Relaxed crystal structures

TlBiF6 (Pmn21), relaxed in r2SCAN:
{"group": "Pmn2_1", "cell": {"a": 6.968, "b": 6.265, "c": 4.825}, "sites": [["Tl", "2a", 0, 0.1083, 0.05], ["Bi", "2a", 0, 0.6234, 0.4811], ["F", "2a", 0, 0.2955, 0.6672], ["F", "2a", 0, 0.7761, 0.9044], ["F", "4b", 0.186, 0.9332, 0.3635], ["F", "4b", 0.3128, 0.6087, 0.6649]]}

AgPdF6 (P-1), relaxed in r2SCAN:
{"group": "P-1", "cell": {"a": 5.845, "b": 5.74, "c": 5.418, "alpha": 52.69, "beta": 54.23, "gamma": 50.96}, "sites": [["Ag", "1a", 0, 0, 0], ["Pd", "1h", 0.5, 0.5, 0.5], ["F", "2i", 0.1324, 0.4417, 0.6996], ["F", "2i", 0.7383, 0.1048, 0.4267], ["F", "2i", 0.4325, 0.7427, 0.0852]]}

AgPbF6 (P42/m), relaxed in r2SCAN:
{"group": "P4_2/m", "cell": {"a": 5.136, "c": 7.567}, "sites": [["Pb", "2e", 0, 0, 0.25], ["Ag", "2b", 0.5, 0.5, 0], ["F", "4j", 0.13, 0.2015, 0], ["F", "8k", 0.6696, 0.2234, 0.1791]]}

TlPdF6 (P42/m), relaxed in r2SCAN:
{"group": "P4_2/m", "cell": {"a": 4.944, "c": 7.786}, "sites": [["Tl", "2e", 0, 0, 0.25], ["Pd", "2b", 0.5, 0.5, 0], ["F", "4j", 0.142, 0.2269, 0], ["F", "8k", 0.6446, 0.2353, 0.1645]]}

TlAgF6 (P42/m), relaxed in r2SCAN:
{"group": "P4_2/m", "cell": {"a": 4.961, "c": 8.052}, "sites": [["Tl", "2e", 0, 0, 0.25], ["Ag", "2b", 0.5, 0.5, 0], ["F", "4j", 0.1568, 0.2396, 0], ["F", "8k", 0.6579, 0.2273, 0.1685]]}

CuPdF6 (C2), relaxed in r2SCAN:
{"group": "C2", "cell": {"a": 4.779, "b": 8.34, "c": 4.6, "beta": 92.79}, "sites": [["Cu", "2a", 0, 0, 0], ["Pd", "2b", 0, 0.3403, 0.5], ["F", "4c", 0.3279, 1.0061, 0.2475], ["F", "4c", 0.8367, 0.1775, 0.2515], ["F", "4c", 0.8202, 0.8425, 0.2578]]}
